Relaxed structures from a DFT study of these cases:
- a single Cu adatom on Co(0001)
- a 2-atom Cu cluster on Co(0001)
- a 3-atom Cu cluster on Co(0001)
- a 4-atom Cu cluster on Co(0001)
- a 5-atom Cu cluster on Co(0001)
- a 6-atom Cu cluster on Co(0001)

They can include metastable forms and reference structures, such as a clean host or a free molecule. Learned potentials proposed many of the starting structures, and made any amorphous part.

A slab (Co64Cu4, net moment 111.4 μB), relaxed in RPBE with the first 32 atoms held:
68
Lattice="10.0624 0 0 5.0312 8.7143 0 0 0 25.014" pbc="T T F"
Co 0 0 2.042
Co 2.516 0 2.042
Co 5.031 0 2.042
Co 7.547 0 2.042
Co 1.258 2.179 2.042
Co 3.773 2.179 2.042
Co 6.289 2.179 2.042
Co 8.804 2.179 2.042
Co 2.516 4.357 2.042
Co 5.031 4.357 2.042
Co 7.547 4.357 2.042
Co 10.062 4.357 2.042
Co 3.773 6.536 2.042
Co 6.289 6.536 2.042
Co 8.804 6.536 2.042
Co 11.32 6.536 2.042
Co 2.516 1.452 4.087
Co 5.031 1.452 4.087
Co 7.547 1.452 4.087
Co 10.062 1.452 4.087
Co 3.773 3.631 4.087
Co 6.289 3.631 4.087
Co 8.804 3.631 4.087
Co 11.32 3.631 4.087
Co 5.031 5.81 4.087
Co 7.547 5.81 4.087
Co 10.062 5.81 4.087
Co 12.578 5.81 4.087
Co 6.289 7.988 4.087
Co 8.804 7.988 4.087
Co 11.32 7.988 4.087
Co 13.836 7.988 4.087
Co 2.51 0.004 6.175
Co 5.032 0.002 6.169
Co 7.553 0.004 6.175
Co 1.26 2.18 6.185
Co 3.771 2.179 6.169
Co 6.293 2.179 6.169
Co 8.804 2.18 6.185
Co 2.514 4.355 6.169
Co 5.032 4.358 6.17
Co 7.549 4.355 6.169
Co 10.063 4.351 6.175
Co 3.776 6.539 6.169
Co 6.288 6.539 6.169
Co 8.804 6.535 6.169
Co 11.323 6.535 6.169
Co 5.032 8.713 6.185
Co 5.032 1.467 8.146
Co 10.063 1.453 8.145
Co 3.774 3.632 8.133
Co 6.289 3.631 8.133
Co 5.032 5.81 8.133
Co 7.535 5.803 8.146
Co 10.063 5.782 8.138
Co 12.591 5.803 8.146
Co 8.781 8.002 8.138
Co 11.345 8.002 8.138
Co 2.526 1.454 8.154
Co 7.538 1.454 8.154
Co 8.8 3.639 8.154
Co 11.326 3.639 8.154
Co 6.293 7.98 8.154
Co 13.833 7.98 8.154
Cu 5.032 0.019 10.168
Cu 8.79 6.527 10.168
Cu 11.336 6.527 10.168
Cu 10.063 7.262 12.124

A slab (Co64Cu4, net moment 111.2 μB), relaxed in RPBE with the first 32 atoms held:
68
Lattice="10.0624 0 0 5.0312 8.7143 0 0 0 25.014" pbc="T T F"
Co 0 0 2.042
Co 2.516 0 2.042
Co 5.031 0 2.042
Co 7.547 0 2.042
Co 1.258 2.179 2.042
Co 3.773 2.179 2.042
Co 6.289 2.179 2.042
Co 8.804 2.179 2.042
Co 2.516 4.357 2.042
Co 5.031 4.357 2.042
Co 7.547 4.357 2.042
Co 10.062 4.357 2.042
Co 3.773 6.536 2.042
Co 6.289 6.536 2.042
Co 8.804 6.536 2.042
Co 11.32 6.536 2.042
Co 2.516 1.452 4.087
Co 5.031 1.452 4.087
Co 7.547 1.452 4.087
Co 10.062 1.452 4.087
Co 3.773 3.631 4.087
Co 6.289 3.631 4.087
Co 8.804 3.631 4.087
Co 11.32 3.631 4.087
Co 5.031 5.81 4.087
Co 7.547 5.81 4.087
Co 10.062 5.81 4.087
Co 12.578 5.81 4.087
Co 6.289 7.988 4.087
Co 8.804 7.988 4.087
Co 11.32 7.988 4.087
Co 13.836 7.988 4.087
Co 2.514 0.004 6.172
Co 5.032 0.001 6.174
Co 7.55 0.004 6.172
Co 3.77 2.179 6.172
Co 6.294 2.179 6.171
Co 8.808 2.181 6.167
Co 11.318 2.181 6.167
Co 2.52 4.36 6.182
Co 5.032 4.357 6.185
Co 7.544 4.36 6.182
Co 10.063 4.354 6.167
Co 3.773 6.537 6.185
Co 6.291 6.537 6.185
Co 8.807 6.532 6.172
Co 11.319 6.532 6.172
Co 5.032 8.711 6.182
Co 5.031 1.474 8.136
Co 10.063 1.456 8.135
Co 8.808 3.629 8.135
Co 11.317 3.629 8.135
Co 5.032 5.81 8.139
Co 8.786 7.977 8.136
Co 11.339 7.977 8.136
Co 2.509 1.457 8.153
Co 7.554 1.457 8.153
Co 3.768 3.621 8.153
Co 6.295 3.621 8.153
Co 7.559 5.809 8.153
Co 10.063 5.801 8.153
Co 12.567 5.809 8.153
Co 6.295 7.999 8.153
Co 13.831 7.999 8.153
Cu 3.761 0.734 10.183
Cu 6.302 0.734 10.183
Cu 10.062 7.247 10.183
Cu 5.031 0 12.139

A slab (Co64Cu4, net moment 116.9 μB), relaxed in r2SCAN+rVV10 with the first 32 atoms held:
68
Lattice="9.8556 0 0 4.9278 8.5352 0 0 0 24.5" pbc="T T F"
Co 0 0 2
Co 2.464 0 2
Co 4.928 0 2
Co 7.392 0 2
Co 1.232 2.134 2
Co 3.695 2.134 2
Co 6.16 2.134 2
Co 8.623 2.134 2
Co 2.464 4.268 2
Co 4.928 4.268 2
Co 7.392 4.268 2
Co 9.855 4.268 2
Co 3.695 6.402 2
Co 6.16 6.402 2
Co 8.623 6.402 2
Co 11.087 6.402 2
Co 2.464 1.422 4.003
Co 4.928 1.422 4.003
Co 7.392 1.422 4.003
Co 9.855 1.422 4.003
Co 3.695 3.556 4.003
Co 6.16 3.556 4.003
Co 8.623 3.556 4.003
Co 11.087 3.556 4.003
Co 4.928 5.691 4.003
Co 7.392 5.691 4.003
Co 9.855 5.691 4.003
Co 12.32 5.691 4.003
Co 6.16 7.824 4.003
Co 8.623 7.824 4.003
Co 11.087 7.824 4.003
Co 13.552 7.824 4.003
Co 2.464 0.001 6.058
Co 4.923 0.005 6.061
Co 7.393 0.001 6.066
Co 9.853 0.003 6.075
Co 1.234 2.135 6.074
Co 3.699 2.137 6.081
Co 6.151 2.138 6.073
Co 8.624 2.13 6.075
Co 2.469 4.269 6.08
Co 4.924 4.266 6.092
Co 7.385 4.267 6.069
Co 9.856 4.268 6.057
Co 3.695 6.392 6.073
Co 6.155 6.396 6.069
Co 8.621 6.4 6.063
Co 11.089 6.395 6.061
Co 2.488 1.409 8.005
Co 4.932 1.409 8.016
Co 7.359 1.44 8.006
Co 9.865 1.429 8.031
Co 3.686 3.551 8.029
Co 6.167 3.555 8.02
Co 8.622 3.579 7.994
Co 11.088 3.585 8.003
Co 4.931 5.696 8.02
Co 7.394 5.691 7.994
Co 9.854 5.687 7.983
Co 12.31 5.701 8.016
Co 6.178 7.81 7.993
Co 8.62 7.824 7.983
Co 11.065 7.811 7.979
Co 13.551 7.786 8.007
Cu 12.302 8.524 9.929
Cu 8.61 2.125 9.982
Cu 11.085 2.139 9.956
Cu 14.771 8.533 9.982

A slab (Co64Cu4, net moment 116.9 μB), relaxed in r2SCAN+rVV10 with the first 32 atoms held:
68
Lattice="9.8556 0 0 4.9278 8.5352 0 0 0 24.5" pbc="T T F"
Co 0 0 2
Co 2.464 0 2
Co 4.928 0 2
Co 7.392 0 2
Co 1.232 2.134 2
Co 3.695 2.134 2
Co 6.16 2.134 2
Co 8.623 2.134 2
Co 2.464 4.268 2
Co 4.928 4.268 2
Co 7.392 4.268 2
Co 9.855 4.268 2
Co 3.695 6.402 2
Co 6.16 6.402 2
Co 8.623 6.402 2
Co 11.087 6.402 2
Co 2.464 1.422 4.003
Co 4.928 1.422 4.003
Co 7.392 1.422 4.003
Co 9.855 1.422 4.003
Co 3.695 3.556 4.003
Co 6.16 3.556 4.003
Co 8.623 3.556 4.003
Co 11.087 3.556 4.003
Co 4.928 5.691 4.003
Co 7.392 5.691 4.003
Co 9.855 5.691 4.003
Co 12.32 5.691 4.003
Co 6.16 7.824 4.003
Co 8.623 7.824 4.003
Co 11.087 7.824 4.003
Co 13.552 7.824 4.003
Co 2.456 0.005 6.074
Co 7.4 0.005 6.073
Co 1.234 2.135 6.085
Co 3.692 2.135 6.067
Co 6.164 2.135 6.067
Co 8.622 2.135 6.085
Co 2.463 4.264 6.067
Co 4.928 4.268 6.068
Co 7.394 4.264 6.067
Co 9.856 4.258 6.073
Co 3.699 6.405 6.067
Co 6.158 6.405 6.067
Co 8.625 6.402 6.064
Co 11.086 6.402 6.064
Co 4.928 8.534 6.085
Co 9.856 8.534 6.064
Co 2.477 1.425 8.017
Co 4.928 1.435 8.001
Co 7.38 1.425 8.017
Co 9.856 1.423 8.005
Co 3.696 3.556 7.992
Co 6.161 3.556 7.992
Co 8.616 3.566 8.017
Co 11.096 3.566 8.017
Co 4.928 5.691 7.992
Co 7.381 5.684 8.001
Co 9.856 5.658 7.996
Co 12.33 5.684 8.002
Co 6.164 7.812 8.017
Co 8.596 7.841 7.996
Co 11.116 7.841 7.996
Co 13.548 7.812 8.017
Cu 4.928 0.008 9.96
Cu 8.617 6.398 9.96
Cu 11.095 6.398 9.96
Cu 9.856 7.113 11.844

A slab (Co64Cu5, net moment 111.9 μB), relaxed in RPBE with the first 32 atoms held:
69
Lattice="10.0624 0 0 5.0312 8.7143 0 0 0 25.014" pbc="T T F"
Co 0 0 2.042
Co 2.516 0 2.042
Co 5.031 0 2.042
Co 7.547 0 2.042
Co 1.258 2.179 2.042
Co 3.773 2.179 2.042
Co 6.289 2.179 2.042
Co 8.804 2.179 2.042
Co 2.516 4.357 2.042
Co 5.031 4.357 2.042
Co 7.547 4.357 2.042
Co 10.062 4.357 2.042
Co 3.773 6.536 2.042
Co 6.289 6.536 2.042
Co 8.804 6.536 2.042
Co 11.32 6.536 2.042
Co 2.516 1.452 4.087
Co 5.031 1.452 4.087
Co 7.547 1.452 4.087
Co 10.062 1.452 4.087
Co 3.773 3.631 4.087
Co 6.289 3.631 4.087
Co 8.804 3.631 4.087
Co 11.32 3.631 4.087
Co 5.031 5.81 4.087
Co 7.547 5.81 4.087
Co 10.062 5.81 4.087
Co 12.578 5.81 4.087
Co 6.289 7.988 4.087
Co 8.804 7.988 4.087
Co 11.32 7.988 4.087
Co 13.836 7.988 4.087
Co 0.002 -0.001 6.172
Co 2.519 0 6.185
Co 5.033 0 6.193
Co 1.258 2.18 6.17
Co 3.776 2.178 6.184
Co 6.289 2.181 6.176
Co 8.807 2.182 6.179
Co 2.518 4.358 6.172
Co 5.028 4.356 6.174
Co 7.547 4.359 6.176
Co 10.062 4.356 6.178
Co 3.777 6.535 6.159
Co 6.29 6.541 6.175
Co 8.804 6.537 6.177
Co 11.32 6.541 6.174
Co 12.575 8.713 6.174
Co 5.029 5.811 8.136
Co 12.599 5.822 8.142
Co 13.836 7.965 8.142
Co 7.527 1.429 8.153
Co 10.082 1.434 8.152
Co 2.517 1.452 8.151
Co 5.035 1.459 8.157
Co 3.769 3.64 8.154
Co 6.271 3.646 8.152
Co 8.79 3.64 8.151
Co 11.346 3.624 8.152
Co 7.525 5.819 8.153
Co 10.074 5.839 8.153
Co 6.279 7.988 8.154
Co 8.802 7.982 8.157
Co 11.334 7.981 8.174
Cu 8.819 0.702 10.156
Cu 7.553 2.891 10.193
Cu 10.087 2.892 10.229
Cu 8.822 5.087 10.193
Cu 11.351 5.083 10.156

A slab (Co64Cu5, net moment 111.9 μB), relaxed in RPBE with the first 32 atoms held:
69
Lattice="10.0624 0 0 5.0312 8.7143 0 0 0 25.014" pbc="T T F"
Co 0 0 2.042
Co 2.516 0 2.042
Co 5.031 0 2.042
Co 7.547 0 2.042
Co 1.258 2.179 2.042
Co 3.773 2.179 2.042
Co 6.289 2.179 2.042
Co 8.804 2.179 2.042
Co 2.516 4.357 2.042
Co 5.031 4.357 2.042
Co 7.547 4.357 2.042
Co 10.062 4.357 2.042
Co 3.773 6.536 2.042
Co 6.289 6.536 2.042
Co 8.804 6.536 2.042
Co 11.32 6.536 2.042
Co 2.516 1.452 4.087
Co 5.031 1.452 4.087
Co 7.547 1.452 4.087
Co 10.062 1.452 4.087
Co 3.773 3.631 4.087
Co 6.289 3.631 4.087
Co 8.804 3.631 4.087
Co 11.32 3.631 4.087
Co 5.031 5.81 4.087
Co 7.547 5.81 4.087
Co 10.062 5.81 4.087
Co 12.578 5.81 4.087
Co 6.289 7.988 4.087
Co 8.804 7.988 4.087
Co 11.32 7.988 4.087
Co 13.836 7.988 4.087
Co 2.522 0.001 6.164
Co 1.262 2.183 6.163
Co 3.775 2.179 6.159
Co 6.292 2.177 6.175
Co 8.806 2.178 6.167
Co 5.031 4.36 6.175
Co 7.548 4.358 6.176
Co 10.067 4.361 6.174
Co 12.576 4.361 6.18
Co 6.289 6.537 6.167
Co 8.81 6.538 6.174
Co 11.323 6.537 6.188
Co 13.833 6.541 6.182
Co 10.065 8.711 6.18
Co 12.581 8.71 6.182
Co 15.088 8.711 6.161
Co 5.009 1.439 8.145
Co 10.089 1.44 8.127
Co 2.518 1.454 8.126
Co 3.751 3.618 8.145
Co 8.833 3.643 8.146
Co 7.572 5.828 8.146
Co 6.291 8.017 8.127
Co 7.552 1.42 8.153
Co 6.273 3.622 8.16
Co 11.318 3.623 8.152
Co 5.006 5.83 8.153
Co 10.063 5.81 8.153
Co 12.582 5.805 8.161
Co 8.797 7.99 8.153
Co 11.318 7.993 8.16
Co 13.852 7.997 8.173
Cu 8.836 2.179 10.137
Cu 6.305 6.563 10.137
Cu 6.304 2.172 10.189
Cu 5.033 4.373 10.189
Cu 7.567 4.369 10.223

A slab (Co64Cu5, net moment 111.6 μB), relaxed in RPBE with the first 32 atoms held:
69
Lattice="10.0624 0 0 5.0312 8.7143 0 0 0 25.014" pbc="T T F"
Co 0 0 2.042
Co 2.516 0 2.042
Co 5.031 0 2.042
Co 7.547 0 2.042
Co 1.258 2.179 2.042
Co 3.773 2.179 2.042
Co 6.289 2.179 2.042
Co 8.804 2.179 2.042
Co 2.516 4.357 2.042
Co 5.031 4.357 2.042
Co 7.547 4.357 2.042
Co 10.062 4.357 2.042
Co 3.773 6.536 2.042
Co 6.289 6.536 2.042
Co 8.804 6.536 2.042
Co 11.32 6.536 2.042
Co 2.516 1.452 4.087
Co 5.031 1.452 4.087
Co 7.547 1.452 4.087
Co 10.062 1.452 4.087
Co 3.773 3.631 4.087
Co 6.289 3.631 4.087
Co 8.804 3.631 4.087
Co 11.32 3.631 4.087
Co 5.031 5.81 4.087
Co 7.547 5.81 4.087
Co 10.062 5.81 4.087
Co 12.578 5.81 4.087
Co 6.289 7.988 4.087
Co 8.804 7.988 4.087
Co 11.32 7.988 4.087
Co 13.836 7.988 4.087
Co 0.002 0.003 6.18
Co 5.039 0.005 6.204
Co 1.261 2.177 6.178
Co 3.775 2.164 6.17
Co 6.286 2.176 6.183
Co 8.805 2.179 6.182
Co 5.04 4.365 6.163
Co 7.55 4.357 6.18
Co 10.062 4.361 6.178
Co 12.573 4.355 6.151
Co 3.784 6.539 6.164
Co 6.294 6.539 6.184
Co 8.802 6.538 6.179
Co 11.308 6.545 6.17
Co 7.547 8.711 6.179
Co 12.575 8.713 6.183
Co 7.545 1.451 8.141
Co 3.778 3.613 8.081
Co 12.565 5.823 8.081
Co 8.803 7.987 8.147
Co 2.509 1.448 8.166
Co 5.023 1.465 8.184
Co 10.066 1.452 8.15
Co 6.303 3.633 8.161
Co 8.806 3.635 8.15
Co 11.303 3.621 8.161
Co 5.052 5.822 8.165
Co 7.55 5.807 8.153
Co 10.056 5.806 8.166
Co 6.288 7.992 8.153
Co 11.327 7.975 8.184
Co 13.845 7.999 8.161
Cu 2.666 2.98 10.182
Cu 4.892 4.263 10.169
Cu 11.461 5.175 10.182
Cu 13.685 6.462 10.169
Cu 3.154 4.725 11.873

A slab (Co64Cu5, net moment 116.5 μB), relaxed in r2SCAN+rVV10 with the first 32 atoms held:
69
Lattice="9.8556 0 0 4.9278 8.5352 0 0 0 24.5" pbc="T T F"
Co 0 0 2
Co 2.464 0 2
Co 4.928 0 2
Co 7.392 0 2
Co 1.232 2.134 2
Co 3.695 2.134 2
Co 6.16 2.134 2
Co 8.623 2.134 2
Co 2.464 4.268 2
Co 4.928 4.268 2
Co 7.392 4.268 2
Co 9.855 4.268 2
Co 3.695 6.402 2
Co 6.16 6.402 2
Co 8.623 6.402 2
Co 11.087 6.402 2
Co 2.464 1.422 4.003
Co 4.928 1.422 4.003
Co 7.392 1.422 4.003
Co 9.855 1.422 4.003
Co 3.695 3.556 4.003
Co 6.16 3.556 4.003
Co 8.623 3.556 4.003
Co 11.087 3.556 4.003
Co 4.928 5.691 4.003
Co 7.392 5.691 4.003
Co 9.855 5.691 4.003
Co 12.32 5.691 4.003
Co 6.16 7.824 4.003
Co 8.623 7.824 4.003
Co 11.087 7.824 4.003
Co 13.552 7.824 4.003
Co 2.471 0.003 6.063
Co 1.238 2.139 6.063
Co 3.696 2.134 6.058
Co 6.162 2.133 6.073
Co 8.624 2.133 6.062
Co 4.928 4.27 6.073
Co 7.39 4.266 6.071
Co 9.866 4.273 6.069
Co 12.318 4.272 6.079
Co 6.159 6.402 6.062
Co 8.634 6.408 6.07
Co 11.092 6.404 6.086
Co 13.546 6.408 6.081
Co 9.859 8.531 6.079
Co 12.322 8.527 6.08
Co 14.777 8.531 6.06
Co 2.468 1.425 7.989
Co 4.906 1.411 8.001
Co 7.394 1.387 8.009
Co 9.88 1.411 7.985
Co 3.675 3.543 8.001
Co 11.082 3.545 8.016
Co 6.154 3.553 8.022
Co 8.65 3.579 7.995
Co 4.898 5.71 8.009
Co 7.424 5.702 7.995
Co 9.855 5.69 8.013
Co 12.324 5.685 8.022
Co 8.611 7.825 8.016
Co 11.085 7.831 8.022
Co 13.57 7.835 8.035
Co 6.162 7.851 7.985
Cu 8.642 2.154 9.927
Cu 6.187 6.408 9.927
Cu 6.179 2.143 9.985
Cu 4.945 4.28 9.985
Cu 7.407 4.276 10.018

A slab (Co64Cu5, net moment 116.6 μB), relaxed in r2SCAN+rVV10 with the first 32 atoms held:
69
Lattice="9.8556 0 0 4.9278 8.5352 0 0 0 24.5" pbc="T T F"
Co 0 0 2
Co 2.464 0 2
Co 4.928 0 2
Co 7.392 0 2
Co 1.232 2.134 2
Co 3.695 2.134 2
Co 6.16 2.134 2
Co 8.623 2.134 2
Co 2.464 4.268 2
Co 4.928 4.268 2
Co 7.392 4.268 2
Co 9.855 4.268 2
Co 3.695 6.402 2
Co 6.16 6.402 2
Co 8.623 6.402 2
Co 11.087 6.402 2
Co 2.464 1.422 4.003
Co 4.928 1.422 4.003
Co 7.392 1.422 4.003
Co 9.855 1.422 4.003
Co 3.695 3.556 4.003
Co 6.16 3.556 4.003
Co 8.623 3.556 4.003
Co 11.087 3.556 4.003
Co 4.928 5.691 4.003
Co 7.392 5.691 4.003
Co 9.855 5.691 4.003
Co 12.32 5.691 4.003
Co 6.16 7.824 4.003
Co 8.623 7.824 4.003
Co 11.087 7.824 4.003
Co 13.552 7.824 4.003
Co 12.314 4.264 6.036
Co 0.003 0.005 6.076
Co 4.936 0.005 6.102
Co 1.232 2.128 6.072
Co 3.7 2.116 6.063
Co 6.157 2.131 6.076
Co 8.623 2.134 6.073
Co 4.938 4.277 6.053
Co 7.397 4.268 6.076
Co 9.85 4.271 6.072
Co 3.709 6.406 6.053
Co 6.168 6.406 6.078
Co 8.62 6.405 6.074
Co 11.074 6.414 6.063
Co 7.393 8.53 6.074
Co 12.316 8.534 6.076
Co 3.694 3.546 7.927
Co 12.309 5.694 7.927
Co 2.456 1.418 8.027
Co 4.921 1.438 8.048
Co 7.389 1.421 7.995
Co 9.861 1.424 8.012
Co 11.073 3.548 8.007
Co 6.171 3.56 8.015
Co 8.627 3.561 8.012
Co 4.95 5.703 8.023
Co 7.395 5.688 8.013
Co 9.848 5.686 8.027
Co 6.159 7.827 8.013
Co 8.622 7.823 8.005
Co 11.097 7.81 8.048
Co 13.56 7.832 8.015
Cu 2.612 2.932 9.968
Cu 4.778 4.175 9.959
Cu 11.237 5.063 9.969
Cu 13.397 6.317 9.959
Cu 3.087 4.626 11.598

A slab (Co64Cu6, net moment 111.8 μB), relaxed in RPBE with the first 32 atoms held:
70
Lattice="10.0624 0 0 5.0312 8.7143 0 0 0 25.014" pbc="T T F"
Co 0 0 2.042
Co 2.516 0 2.042
Co 5.031 0 2.042
Co 7.547 0 2.042
Co 1.258 2.179 2.042
Co 3.773 2.179 2.042
Co 6.289 2.179 2.042
Co 8.804 2.179 2.042
Co 2.516 4.357 2.042
Co 5.031 4.357 2.042
Co 7.547 4.357 2.042
Co 10.062 4.357 2.042
Co 3.773 6.536 2.042
Co 6.289 6.536 2.042
Co 8.804 6.536 2.042
Co 11.32 6.536 2.042
Co 2.516 1.452 4.087
Co 5.031 1.452 4.087
Co 7.547 1.452 4.087
Co 10.062 1.452 4.087
Co 3.773 3.631 4.087
Co 6.289 3.631 4.087
Co 8.804 3.631 4.087
Co 11.32 3.631 4.087
Co 5.031 5.81 4.087
Co 7.547 5.81 4.087
Co 10.062 5.81 4.087
Co 12.578 5.81 4.087
Co 6.289 7.988 4.087
Co 8.804 7.988 4.087
Co 11.32 7.988 4.087
Co 13.836 7.988 4.087
Co 0.007 0.003 6.18
Co 2.512 0.003 6.18
Co 5.029 0.003 6.171
Co 7.551 0.003 6.171
Co 1.259 2.179 6.183
Co 3.77 2.183 6.18
Co 6.291 2.181 6.164
Co 8.811 2.183 6.18
Co 2.518 4.353 6.18
Co 5.027 4.355 6.162
Co 7.554 4.355 6.162
Co 10.063 4.352 6.18
Co 3.776 6.536 6.164
Co 6.291 6.544 6.162
Co 8.805 6.536 6.165
Co 11.322 6.533 6.171
Co 5.012 1.472 8.147
Co 7.569 1.472 8.147
Co 6.29 3.658 8.13
Co 5.056 5.797 8.13
Co 7.525 5.797 8.13
Co 10.057 5.783 8.147
Co 12.585 5.783 8.147
Co 8.779 7.997 8.147
Co 11.322 7.989 8.146
Co 13.864 7.997 8.147
Co 2.518 1.453 8.153
Co 10.063 1.453 8.153
Co 3.787 3.639 8.171
Co 8.793 3.639 8.171
Co 11.322 3.633 8.153
Co 6.29 7.974 8.172
Cu 6.292 2.191 10.14
Cu 3.786 6.531 10.14
Cu 8.796 6.531 10.14
Cu 5.021 0.008 10.223
Cu 7.561 0.008 10.223
Cu 11.322 6.523 10.223

A slab (Co64Cu6, net moment 111.8 μB), relaxed in RPBE with the first 32 atoms held:
70
Lattice="10.0624 0 0 5.0312 8.7143 0 0 0 25.014" pbc="T T F"
Co 0 0 2.042
Co 2.516 0 2.042
Co 5.031 0 2.042
Co 7.547 0 2.042
Co 1.258 2.179 2.042
Co 3.773 2.179 2.042
Co 6.289 2.179 2.042
Co 8.804 2.179 2.042
Co 2.516 4.357 2.042
Co 5.031 4.357 2.042
Co 7.547 4.357 2.042
Co 10.062 4.357 2.042
Co 3.773 6.536 2.042
Co 6.289 6.536 2.042
Co 8.804 6.536 2.042
Co 11.32 6.536 2.042
Co 2.516 1.452 4.087
Co 5.031 1.452 4.087
Co 7.547 1.452 4.087
Co 10.062 1.452 4.087
Co 3.773 3.631 4.087
Co 6.289 3.631 4.087
Co 8.804 3.631 4.087
Co 11.32 3.631 4.087
Co 5.031 5.81 4.087
Co 7.547 5.81 4.087
Co 10.062 5.81 4.087
Co 12.578 5.81 4.087
Co 6.289 7.988 4.087
Co 8.804 7.988 4.087
Co 11.32 7.988 4.087
Co 13.836 7.988 4.087
Co 0.001 0.001 6.175
Co 5.028 -0.001 6.176
Co 7.548 0.001 6.176
Co 3.775 2.18 6.152
Co 6.29 2.184 6.176
Co 8.806 2.179 6.17
Co 11.322 2.184 6.175
Co 5.037 4.355 6.176
Co 7.547 4.357 6.189
Co 10.065 4.357 6.188
Co 12.576 4.355 6.176
Co 3.775 6.537 6.176
Co 6.29 6.537 6.171
Co 8.806 6.538 6.189
Co 11.322 6.537 6.171
Co 7.553 8.713 6.175
Co 2.537 1.465 8.144
Co 5.012 1.465 8.145
Co 3.774 3.608 8.145
Co 13.836 7.989 8.134
Co 7.538 1.477 8.151
Co 10.073 1.478 8.151
Co 6.277 3.624 8.174
Co 8.805 3.631 8.154
Co 11.334 3.624 8.174
Co 5.048 5.79 8.151
Co 7.547 5.81 8.154
Co 10.063 5.81 8.154
Co 12.562 5.79 8.151
Co 6.316 7.984 8.151
Co 8.806 8.004 8.174
Co 11.295 7.984 8.151
Cu 1.269 0.733 10.156
Cu 6.281 0.733 10.156
Cu 8.806 0.742 10.225
Cu 3.775 5.073 10.156
Cu 5.045 7.256 10.225
Cu 12.567 7.256 10.226

A slab (Co64Cu6, net moment 111.7 μB), relaxed in RPBE with the first 32 atoms held:
70
Lattice="10.0624 0 0 5.0312 8.7143 0 0 0 25.014" pbc="T T F"
Co 0 0 2.042
Co 2.516 0 2.042
Co 5.031 0 2.042
Co 7.547 0 2.042
Co 1.258 2.179 2.042
Co 3.773 2.179 2.042
Co 6.289 2.179 2.042
Co 8.804 2.179 2.042
Co 2.516 4.357 2.042
Co 5.031 4.357 2.042
Co 7.547 4.357 2.042
Co 10.062 4.357 2.042
Co 3.773 6.536 2.042
Co 6.289 6.536 2.042
Co 8.804 6.536 2.042
Co 11.32 6.536 2.042
Co 2.516 1.452 4.087
Co 5.031 1.452 4.087
Co 7.547 1.452 4.087
Co 10.062 1.452 4.087
Co 3.773 3.631 4.087
Co 6.289 3.631 4.087
Co 8.804 3.631 4.087
Co 11.32 3.631 4.087
Co 5.031 5.81 4.087
Co 7.547 5.81 4.087
Co 10.062 5.81 4.087
Co 12.578 5.81 4.087
Co 6.289 7.988 4.087
Co 8.804 7.988 4.087
Co 11.32 7.988 4.087
Co 13.836 7.988 4.087
Co 8.805 6.547 6.146
Co 12.578 8.701 6.15
Co 2.512 0.004 6.184
Co 5.036 0.004 6.184
Co 1.265 2.183 6.168
Co 3.774 2.177 6.186
Co 6.284 2.183 6.168
Co 8.805 2.196 6.151
Co 2.516 4.354 6.182
Co 5.032 4.354 6.182
Co 7.55 4.357 6.19
Co 10.06 4.357 6.19
Co 3.774 6.51 6.169
Co 6.284 6.54 6.177
Co 11.327 6.54 6.177
Co 5.033 8.701 6.15
Co 7.559 1.411 8.085
Co 10.052 1.411 8.085
Co 7.553 5.862 8.122
Co 10.057 5.862 8.122
Co 13.836 7.936 8.111
Co 8.805 8.007 8.134
Co 2.518 1.459 8.18
Co 5.03 1.459 8.18
Co 3.774 3.626 8.159
Co 6.27 3.637 8.169
Co 8.805 3.634 8.208
Co 11.34 3.637 8.168
Co 5.046 5.8 8.163
Co 12.564 5.801 8.163
Co 6.277 8.001 8.175
Co 11.333 8.001 8.175
Cu 8.806 0.64 10.124
Cu 6.631 2.139 10.179
Cu 10.981 2.139 10.179
Cu 7.494 4.538 10.182
Cu 10.118 4.538 10.182
Cu 8.806 2.777 11.251

A slab (Co64Cu6, net moment 111.6 μB), relaxed in RPBE with the first 32 atoms held:
70
Lattice="10.0624 0 0 5.0312 8.7143 0 0 0 25.014" pbc="T T F"
Co 0 0 2.042
Co 2.516 0 2.042
Co 5.031 0 2.042
Co 7.547 0 2.042
Co 1.258 2.179 2.042
Co 3.773 2.179 2.042
Co 6.289 2.179 2.042
Co 8.804 2.179 2.042
Co 2.516 4.357 2.042
Co 5.031 4.357 2.042
Co 7.547 4.357 2.042
Co 10.062 4.357 2.042
Co 3.773 6.536 2.042
Co 6.289 6.536 2.042
Co 8.804 6.536 2.042
Co 11.32 6.536 2.042
Co 2.516 1.452 4.087
Co 5.031 1.452 4.087
Co 7.547 1.452 4.087
Co 10.062 1.452 4.087
Co 3.773 3.631 4.087
Co 6.289 3.631 4.087
Co 8.804 3.631 4.087
Co 11.32 3.631 4.087
Co 5.031 5.81 4.087
Co 7.547 5.81 4.087
Co 10.062 5.81 4.087
Co 12.578 5.81 4.087
Co 6.289 7.988 4.087
Co 8.804 7.988 4.087
Co 11.32 7.988 4.087
Co 13.836 7.988 4.087
Co 6.285 6.533 6.145
Co 2.523 0.004 6.157
Co 5.039 0.004 6.179
Co 7.545 0.003 6.176
Co 10.048 0.01 6.165
Co 1.255 2.175 6.185
Co 3.774 2.181 6.173
Co 6.292 2.175 6.174
Co 8.81 2.182 6.204
Co 7.548 4.34 6.165
Co 2.515 4.357 6.176
Co 5.034 4.355 6.174
Co 10.058 4.356 6.184
Co 8.812 6.54 6.155
Co 11.324 6.536 6.173
Co 13.836 6.539 6.176
Co 3.778 3.631 8.145
Co 11.319 3.631 8.141
Co 7.549 5.787 8.073
Co 12.58 5.815 8.146
Co 6.266 8.002 8.073
Co 8.808 7.989 8.143
Co 7.538 1.449 8.159
Co 10.067 1.439 8.185
Co 2.524 1.469 8.168
Co 5.04 1.474 8.156
Co 6.282 3.627 8.168
Co 8.794 3.644 8.187
Co 5.019 5.8 8.163
Co 10.083 5.806 8.164
Co 11.341 7.986 8.161
Co 13.83 7.983 8.17
Cu 6.465 5.167 10.184
Cu 8.687 6.446 10.185
Cu 5.195 7.349 10.186
Cu 7.404 8.637 10.186
Cu 9.955 8.669 10.167
Cu 6.96 6.91 11.885
